Relaxed structures from a DFT study of a free-standing (111) film of 5 cation layers cut from polar orthorhombic (Pca21) ZrO2; polar axis c, with 1 NH3 taken up on each face per 46 Å² cell

They can include metastable forms, forms that only their symmetry keeps from distorting, and reference structures, such as a clean host or a free molecule. Many lattices were held, and may come from another functional. Learned potentials proposed many of the starting structures, and made any amorphous part.

A film (6 H, 2 N, 40 O and 20 Zr atoms), relaxed in r2SCAN+rVV10:
68
Lattice="7.1749 0 0 3.5716 6.3778 0 0 0 31.4" pbc="T T F"
H 7.175 5.24 6.99
H 6.151 3.946 7.12
N 6.459 4.805 7.562
H 5.655 5.448 7.665
O 4.518 6.348 8.748
O 3.477 2.282 8.816
O 8.783 5.83 8.859
O 6.922 2.479 9.302
Zr 5.108 1.41 9.692
Zr 1.733 1.568 9.662
Zr 7.22 4.577 9.785
Zr 3.385 5.027 9.87
O 3.319 0.206 10.42
O 8.992 3.679 10.388
O 5.213 4.288 10.406
O 6.487 0.241 10.938
O 4.636 2.026 11.621
O 1.548 1.473 11.73
O 7.21 4.557 11.992
O 3.384 4.517 12.388
Zr 3.466 0.441 12.54
Zr 5.367 3.7 12.586
Zr 8.847 3.376 12.701
Zr 7.174 0.298 12.887
O 6.94 2.312 13.362
O 5.41 5.779 13.379
O 5.181 0.049 13.495
O 2.934 2.074 13.775
O 8.325 4.039 14.6
O 5.112 3.531 14.661
O 7.2 0.216 15.025
Zr 7.026 2.504 15.544
O 3.366 0.123 15.605
Zr 8.916 5.725 15.648
Zr 5.232 5.401 15.706
Zr 3.562 2.29 15.766
O 5.398 1.457 16.326
O 3.34 4.301 16.343
O 1.576 2.061 16.437
O 6.519 4.089 16.772
O 4.684 6.024 17.603
O 8.724 5.547 17.692
O 3.601 2.253 17.97
Zr 3.425 4.481 18.509
Zr 1.764 1.344 18.556
O 6.942 2.129 18.559
Zr 5.21 1.082 18.74
Zr 7.126 4.322 18.81
O 8.97 3.444 19.342
O 6.918 6.331 19.313
O 5.147 4.063 19.459
O 10.058 6.074 19.772
O 1.504 1.134 20.561
O 4.676 1.703 20.62
O 7.184 4.299 21.008
Zr 3.398 0.158 21.595
Zr 8.773 2.901 21.57
Zr 5.336 3.45 21.62
O 3.274 4.107 21.618
Zr 10.557 6.323 21.724
O 6.922 2.056 22.271
O 5.245 5.501 22.282
O 8.714 6.109 22.501
O 2.722 1.68 22.736
H 3.953 2.454 23.746
N 4.817 3.019 23.856
H 5.53 2.46 24.309
H 4.621 3.844 24.41

A film (6 H, 2 N, 40 O and 20 Zr atoms), relaxed in r2SCAN+rVV10:
68
Lattice="7.1749 0 0 3.5716 6.3778 0 0 0 31.4" pbc="T T F"
H 7.191 5.258 6.976
H 6.174 3.958 7.099
N 6.477 4.816 7.545
H 5.67 5.455 7.65
O 4.533 6.354 8.728
O 3.496 2.288 8.793
O 8.802 5.836 8.843
O 6.94 2.488 9.282
Zr 1.751 1.574 9.636
Zr 5.126 1.419 9.672
Zr 7.239 4.584 9.767
Zr 3.402 5.035 9.859
O 3.337 0.215 10.397
O 9.012 3.684 10.369
O 5.233 4.298 10.389
O 6.501 0.252 10.922
O 4.65 2.037 11.602
O 1.567 1.479 11.705
O 7.232 4.568 11.973
O 3.402 4.526 12.368
Zr 3.484 0.449 12.515
Zr 5.387 3.709 12.572
Zr 8.867 3.381 12.676
Zr 7.197 0.309 12.866
O 6.959 2.322 13.339
O 5.43 5.787 13.357
O 5.2 0.061 13.477
O 2.946 2.079 13.755
O 5.129 3.538 14.643
O 8.343 4.045 14.577
O 7.221 0.228 15.001
Zr 7.048 2.513 15.526
O 3.388 0.13 15.586
Zr 8.938 5.733 15.611
Zr 3.575 2.295 15.749
Zr 5.252 5.414 15.698
O 5.42 1.46 16.309
O 3.355 4.313 16.314
O 1.592 2.071 16.427
O 6.53 4.094 16.755
O 4.688 6.045 17.585
O 8.742 5.541 17.663
O 3.622 2.268 17.939
O 6.957 2.146 18.549
Zr 3.438 4.489 18.471
Zr 1.779 1.365 18.576
Zr 5.23 1.081 18.681
Zr 7.184 4.329 18.787
O 9.007 3.453 19.31
O 6.911 6.343 19.266
O 5.176 4.072 19.436
O 10.081 6.083 19.738
O 4.668 1.709 20.533
O 1.495 1.164 20.598
O 7.216 4.314 20.954
Zr 5.351 3.465 21.466
Zr 3.424 0.187 21.554
O 3.324 4.129 21.581
Zr 8.807 2.945 21.692
Zr 10.601 6.347 21.682
O 6.815 2.086 22.236
O 5.289 5.48 22.282
O 8.757 6.134 22.445
O 2.868 1.702 22.705
H 8.542 4.792 23.795
N 8.503 3.771 23.873
H 7.637 3.473 24.306
H 2.104 3.423 24.424

A film (6 H, 2 N, 40 O and 20 Zr atoms), relaxed in r2SCAN+rVV10:
68
Lattice="7.1749 0 0 3.5716 6.3778 0 0 0 31.7" pbc="T T F"
H 4.069 5.05 6.989
H 9.611 4.918 7.191
H 3.387 3.543 7.258
N 3.336 4.535 7.463
O 1.112 0.046 8.96
O 8.623 5.852 9.082
O 3.525 2.358 9.178
O 6.937 2.573 9.584
Zr 3.487 4.967 9.795
Zr 5.146 1.39 10.021
Zr 1.761 1.62 9.986
Zr 7.245 4.631 10.204
O 9.054 3.769 10.708
O 5.173 4.354 10.716
O 3.336 0.26 10.78
O 6.567 0.124 11.092
O 4.729 2.017 11.93
O 1.538 1.525 12.029
O 7.199 4.556 12.293
Zr 3.457 0.477 12.889
Zr 5.34 3.707 12.931
O 3.385 4.499 12.92
Zr 8.852 3.411 13.032
Zr 7.158 0.283 13.105
O 6.937 2.302 13.672
O 5.412 5.805 13.657
O 5.186 0.037 13.765
O 2.948 2.086 14.088
O 8.292 4.049 14.919
O 5.136 3.536 14.987
O 7.207 0.22 15.3
Zr 7.031 2.494 15.837
O 3.379 0.123 15.879
Zr 8.942 5.73 15.942
Zr 5.236 5.417 16.01
Zr 3.572 2.292 16.088
O 5.405 1.45 16.633
O 3.341 4.305 16.64
O 1.586 2.056 16.738
O 6.508 4.087 17.086
O 4.68 6.032 17.902
O 8.728 5.548 17.987
O 3.606 2.257 18.275
Zr 3.427 4.484 18.812
Zr 1.764 1.349 18.861
O 6.945 2.129 18.87
Zr 5.214 1.079 19.046
Zr 7.125 4.323 19.104
O 8.973 3.447 19.642
O 6.918 6.334 19.61
O 5.146 4.072 19.764
O 10.059 6.074 20.075
O 1.506 1.135 20.864
O 4.677 1.705 20.922
O 7.185 4.301 21.31
Zr 3.398 0.159 21.896
Zr 8.774 2.905 21.872
Zr 5.339 3.453 21.923
O 3.275 4.109 21.922
Zr 10.559 6.324 22.028
O 6.924 2.058 22.575
O 5.247 5.503 22.587
O 8.715 6.111 22.801
O 2.722 1.682 23.039
H 3.953 2.457 24.047
N 4.817 3.022 24.157
H 5.53 2.462 24.61
H 4.621 3.847 24.711
